Relaxed crystal structures

HfCr2 (P63/mmc), relaxed in r2SCAN:
{"group": "P6_3/mmc", "cell": {"a": 5.058, "c": 8.11}, "sites": [["Hf", "4f", "1/3", "2/3", 0.061], ["Cr", "2a", 0, 0, 0], ["Cr", "6h", 0.8307, 0.6614, 0.25]]}

Hf2MnZn (P4/mmm), relaxed in r2SCAN:
{"group": "P4/mmm", "cell": {"a": 3.211, "c": 6.497}, "sites": [["Hf", "2g", 0, 0, 0.2682], ["Mn", "1d", 0.5, 0.5, 0.5], ["Zn", "1c", 0.5, 0.5, 0]]}
